Relaxed structures: Fm-3m Mg2Ge(111) on F-43m GaAs(111)B

3 cells of Mg2Ge(111) on 4 of GaAs(111)B, with [11-2] along [10-1]; the film is strained by +2.9% and +2.9% in the plane and −1.2% along its normal. The learned potential PET-MAD placed the film on the substrate, for up to three pairs of terminations. DFT then relaxed up to 6 Å on each side of the interface, with the rest of the substrate held and the rest of the film rigid, and the same atoms of each slab alone.

The interface (28 As, 28 Ga, 21 Ge and 42 Mg atoms), relaxed in r2SCAN+rVV10:
119
Lattice="7.9899 0 0 -3.9949 6.9194 0 0 0 60.48" pbc="T T F"
Ga 3.992 2.481 7.294
Ga -2.154 5.673 7.294
Ga 2.153 5.671 7.29
As -0.003 0.291 7.378
As -1.746 3.308 7.376
As 1.741 3.31 7.375
As 0 6.915 7.438
Ga 0.002 0.004 9.859
Ga -1.991 3.454 9.859
Ga 1.993 3.455 9.856
Ga 0.003 6.918 9.933
As 1.993 1.155 10.723
As 6.001 1.155 10.724
As 0.002 4.604 10.723
As 3.996 4.611 10.713
Ga 1.998 1.153 13.16
Ga 5.992 1.153 13.16
Ga 0 4.613 13.16
Ga 3.995 4.613 13.16
As 0 2.307 13.976
As 3.995 2.307 13.976
As -1.998 5.766 13.976
As 1.998 5.766 13.976
Ga 0 2.307 16.422
Ga 3.995 2.307 16.422
Ga -1.998 5.766 16.422
Ga 1.998 5.766 16.422
As 0 0 17.237
As 3.995 0 17.237
As -1.997 3.46 17.237
As 1.997 3.46 17.237
Ga 0 0 19.684
Ga 3.995 0 19.684
Ga -1.997 3.46 19.684
Ga 1.997 3.46 19.684
As 1.998 1.153 20.499
As 5.992 1.153 20.499
As 0 4.613 20.499
As 3.995 4.613 20.499
Ga 1.998 1.153 22.946
Ga 5.992 1.153 22.946
Ga 0 4.613 22.946
Ga 3.995 4.613 22.946
As -0.006 2.322 23.763
As 3.985 2.295 23.761
As -1.998 5.766 23.751
As 2.013 5.764 23.758
Ga 4.025 2.235 26.208
Ga -0.092 2.315 26.21
Ga -2.01 5.766 26.192
Ga 2.03 5.844 26.204
As 1.992 3.467 26.949
As 0.041 0.054 27.087
As 5.91 3.481 27.094
As 0.006 6.851 27.086
Ga 2.012 3.506 29.377
Mg 0.474 0.83 29.529
Mg 5.044 3.457 29.545
Mg 0.454 6.106 29.537
Ge 3.216 1.364 30.74
Ge -0.436 3.473 30.739
Ge 3.202 5.557 30.733
Mg 5.989 1.166 31.581
Mg -1.992 5.776 31.58
Mg 1.988 3.454 32.025
Mg 3.314 1.178 33.523
Mg -0.646 3.462 33.523
Mg 3.306 5.739 33.521
Ge 5.989 1.155 34.376
Ge -2.004 5.769 34.373
Ge 1.993 3.462 34.597
Mg 0.663 1.159 35.355
Mg 4.658 3.466 35.355
Mg 0.663 5.772 35.355
Mg 5.99 1.158 37.185
Mg 1.996 3.465 37.185
Mg -2 5.771 37.185
Ge 0.664 1.159 38.079
Ge 4.659 3.465 38.079
Ge 0.664 5.772 38.079
Mg 3.326 1.159 38.974
Mg -0.669 3.466 38.974
Mg 3.326 5.772 38.974
Mg 0.664 1.158 40.805
Mg 4.659 3.465 40.805
Mg 0.664 5.771 40.805
Ge 3.328 1.159 41.698
Ge -0.667 3.465 41.698
Ge 3.328 5.772 41.698
Mg 5.99 1.159 42.593
Mg 1.995 3.466 42.593
Mg -2 5.772 42.593
Mg 3.327 1.158 44.424
Mg -0.668 3.465 44.424
Mg 3.327 5.771 44.424
Ge 5.991 1.159 45.318
Ge 1.996 3.465 45.318
Ge -1.999 5.772 45.318
Mg 0.663 1.159 46.213
Mg 4.658 3.466 46.213
Mg 0.663 5.772 46.213
Mg 5.99 1.158 48.043
Mg 1.996 3.465 48.043
Mg -2 5.771 48.043
Ge 0.663 1.159 48.92
Ge 4.658 3.465 48.92
Ge 0.663 5.772 48.92
Mg 3.327 1.158 49.844
Mg -0.668 3.464 49.844
Mg 3.327 5.771 49.844
Mg 0.662 1.155 51.637
Mg 4.657 3.462 51.637
Mg 0.662 5.768 51.637
Ge 3.321 1.153 52.619
Ge -0.674 3.459 52.619
Ge 3.321 5.766 52.619
Mg 5.984 1.154 53.249
Mg 1.989 3.461 53.249
Mg -2.006 5.767 53.249

The strained slab of Fm-3m Mg2Ge(111) alone (21 Ge and 42 Mg atoms), relaxed in r2SCAN+rVV10:
63
Lattice="7.9899 0 0 -3.9949 6.9194 0 0 0 38.4" pbc="T T F"
Mg 0.663 1.152 7.649
Mg 0.662 5.767 7.646
Mg 4.659 3.462 7.65
Ge 3.327 1.152 8.284
Ge -0.669 3.458 8.284
Ge 3.324 5.765 8.284
Mg 5.99 1.153 9.266
Mg 1.995 3.459 9.268
Mg -1.998 5.767 9.266
Mg 3.326 1.154 11.058
Mg -0.669 3.459 11.058
Mg 3.327 5.766 11.058
Ge 5.989 1.154 11.981
Ge 1.994 3.461 11.982
Ge -2.001 5.767 11.981
Mg 0.662 1.155 12.86
Mg 4.657 3.461 12.86
Mg 0.662 5.768 12.86
Mg 5.99 1.154 14.69
Mg 1.995 3.46 14.69
Mg -2 5.767 14.69
Ge 0.664 1.154 15.584
Ge 4.658 3.461 15.584
Ge 0.664 5.767 15.584
Mg 3.326 1.155 16.479
Mg -0.669 3.461 16.479
Mg 3.326 5.768 16.479
Mg 0.663 1.154 18.309
Mg 4.658 3.46 18.309
Mg 0.663 5.767 18.309
Ge 3.327 1.154 19.203
Ge -0.668 3.461 19.203
Ge 3.327 5.767 19.203
Mg 5.989 1.155 20.098
Mg 1.994 3.461 20.098
Mg -2.001 5.768 20.098
Mg 3.326 1.154 21.928
Mg -0.669 3.46 21.928
Mg 3.326 5.767 21.928
Ge 5.99 1.154 22.822
Ge 1.995 3.461 22.822
Ge -2 5.767 22.822
Mg 0.662 1.155 23.718
Mg 4.657 3.461 23.718
Mg 0.662 5.768 23.718
Mg 5.99 1.154 25.548
Mg 1.995 3.46 25.548
Mg -2 5.767 25.548
Ge 0.662 1.154 26.425
Ge 4.657 3.461 26.425
Ge 0.662 5.767 26.425
Mg 3.326 1.153 27.349
Mg -0.669 3.46 27.349
Mg 3.326 5.766 27.349
Mg 0.661 1.151 29.141
Mg 4.656 3.457 29.141
Mg 0.661 5.764 29.141
Ge 3.321 1.148 30.124
Ge -0.674 3.455 30.124
Ge 3.321 5.761 30.124
Mg 5.983 1.15 30.754
Mg 1.988 3.456 30.754
Mg -2.007 5.763 30.754

The interface (28 As, 28 Ga, 21 Ge and 42 Mg atoms), relaxed in r2SCAN+rVV10:
119
Lattice="7.9899 0 0 -3.9949 6.9194 0 0 0 61.44" pbc="T T F"
As -2.003 5.761 6.634
Ga -2.003 3.704 8.192
Ga -3.782 6.794 8.2
Ga -0.223 6.79 8.202
As 5.984 1.148 8.721
Ga 1.994 3.463 9.075
As 1.994 1.129 9.34
As -0.03 4.619 9.341
As 4.017 4.624 9.344
Ga 5.992 1.155 11.438
Ga 1.997 1.166 11.762
Ga 0.011 4.606 11.762
Ga 3.985 4.607 11.765
As 0 2.307 12.496
As 3.995 2.307 12.496
As -1.998 5.766 12.496
As 1.998 5.766 12.496
Ga 0 2.307 14.942
Ga 3.995 2.307 14.942
Ga -1.998 5.766 14.942
Ga 1.998 5.766 14.942
As 0 0 15.758
As 3.995 0 15.758
As -1.997 3.46 15.758
As 1.997 3.46 15.758
Ga 0 0 18.204
Ga 3.995 0 18.204
Ga -1.997 3.46 18.204
Ga 1.997 3.46 18.204
As 1.998 1.153 19.02
As 5.992 1.153 19.02
As 0 4.613 19.02
As 3.995 4.613 19.02
Ga 1.998 1.153 21.466
Ga 5.992 1.153 21.466
Ga 0 4.613 21.466
Ga 3.995 4.613 21.466
As 0 2.307 22.282
As 3.995 2.307 22.282
As -1.998 5.766 22.282
As 1.998 5.766 22.282
Ga 0.014 2.304 24.74
Ga 3.992 2.312 24.708
Ga -2.017 5.764 24.742
Ga 1.996 5.795 24.741
As -0.001 0.009 25.546
As 3.974 0.002 25.563
As -1.985 3.451 25.558
As 2.001 3.487 25.556
Ga 4.005 0.674 27.902
Ga 2.587 3.124 27.887
Ga 5.409 3.134 27.894
Ga 0.006 0.004 27.974
As 1.906 1.107 29.053
As 6.101 1.11 29.058
As 3.994 4.728 29.051
Mg 5.334 0.074 31.449
Mg 1.407 2.296 31.439
Mg 5.29 4.597 31.439
Ge 0.011 4.621 32.225
Ge 0.015 0.003 32.392
Ge 4.009 2.314 32.423
Mg -1.308 2.328 33.206
Mg 2.66 4.621 33.207
Mg -1.312 6.913 33.202
Mg 0.019 4.638 35.004
Mg 0.015 0.032 35.109
Mg 4.014 2.339 35.107
Ge 2.678 0.022 35.993
Ge -1.307 2.338 36.001
Ge 2.675 4.647 35.997
Mg 5.346 0.035 36.879
Mg 1.351 2.341 36.879
Mg -2.644 4.648 36.879
Mg 2.684 0.034 38.709
Mg -1.311 2.34 38.709
Mg 2.684 4.647 38.709
Ge 5.348 0.035 39.603
Ge 1.353 2.341 39.603
Ge -2.642 4.647 39.603
Mg 0.02 0.035 40.498
Mg 4.015 2.341 40.498
Mg 0.02 4.648 40.498
Mg 5.347 0.034 42.329
Mg 1.352 2.34 42.329
Mg -2.643 4.647 42.329
Ge 0.021 0.035 43.222
Ge 4.016 2.341 43.222
Ge 0.021 4.647 43.222
Mg 2.683 0.035 44.117
Mg -1.312 2.341 44.117
Mg 2.683 4.648 44.117
Mg 0.021 0.034 45.948
Mg 4.015 2.34 45.948
Mg 0.02 4.647 45.948
Ge 2.684 0.035 46.842
Ge -1.311 2.341 46.842
Ge 2.684 4.647 46.842
Mg 5.346 0.035 47.737
Mg 1.351 2.341 47.737
Mg -2.644 4.648 47.737
Mg 2.684 0.034 49.567
Mg -1.311 2.34 49.567
Mg 2.684 4.647 49.567
Ge 5.346 0.035 50.444
Ge 1.351 2.341 50.444
Ge -2.644 4.647 50.444
Mg 0.02 0.034 51.368
Mg 4.015 2.34 51.368
Mg 0.02 4.646 51.368
Mg 5.345 0.031 53.161
Mg 1.35 2.337 53.161
Mg -2.645 4.644 53.161
Ge 0.015 0.029 54.143
Ge 4.01 2.335 54.143
Ge 0.015 4.641 54.143
Mg 2.677 0.03 54.773
Mg -1.318 2.337 54.773
Mg 2.677 4.643 54.773
